Computed properties of Pb3TaZr2O9 (P-3m1)

Pb3TaZr2O9 was modelled from Ba3TaTi2O9 (P-3m1; itself a constructed crystal) by replacing Ba by Pb, then replacing Ti by Zr.

How was it computed?
VASP relaxed the cell in r2SCAN, with PBE PAW potentials (O, Zr_sv, Ta_pv, Pb_d), a 520 eV cutoff, Gaussian smearing of 0.1 eV. A copy was also relaxed with the machine-learned potential MACE-MPA-0.

Computing times, on virtual CPUs of a shared AMD EPYC server
Method | k-points | One run
r2SCAN (VASP) | 7×7×5 | 3 min on 6 CPUs
MVS (VASP) | 7×7×5 | 3.8 min on 4 CPUs
MACE-MPA-0 | n/a | under 1 s on 1 CPU
One run is the wall time to compute the 15-atom cell from scratch, at fixed geometry with those k-points, plus any analysis of its bands, orbitals and charges, which differs between methods.

A machine-learned potential finds that this structure, once disturbed, distorts and gains at least 11 meV per atom. The density of states is a broadened average over interpolated bands, and can be 20% or more from the value at the Fermi level itself.

Where are the atoms?
The crystal is trigonal (P-3m1). Its primitive cell in fractional coordinates:
a, b, c = 5.841, 5.841, 7.155 Å; α, β, γ = 90°, 90°, 120°
O 0.5 0 0
O 0 0.5 0
O 0.5 0.5 0
O 0.1609 0.8391 0.6622
O 0.8391 0.1609 0.3378
O 0.1609 0.3219 0.6622
O 0.8391 0.6782 0.3378
O 0.6782 0.8391 0.6622
O 0.3219 0.1609 0.3378
Zr 0.3333 0.6667 0.8257
Zr 0.6667 0.3333 0.1743
Pb 0 0 0
Pb 0.3333 0.6667 0.3121
Pb 0.6667 0.3333 0.6879
Ta 0 0 0.5

What does the calculation predict?
Property | r2SCAN | MACE-MPA-0
Formation energy (eV/atom) | −2.570 | −2.476
Volume per atom (Å³) | 14.09 | 14.54
Density of states within 0.4 eV of E_F (states/eV per atom) | 0.32 | n/a

It has no band gap in r2SCAN, and the states at the Fermi level are mainly Pb p, Ta d and Zr d.

What is known of its stability?
At 0 K, MACE-MPA-0 finds it unstable, with imaginary vibration at the zone centre (down to 83i cm⁻¹).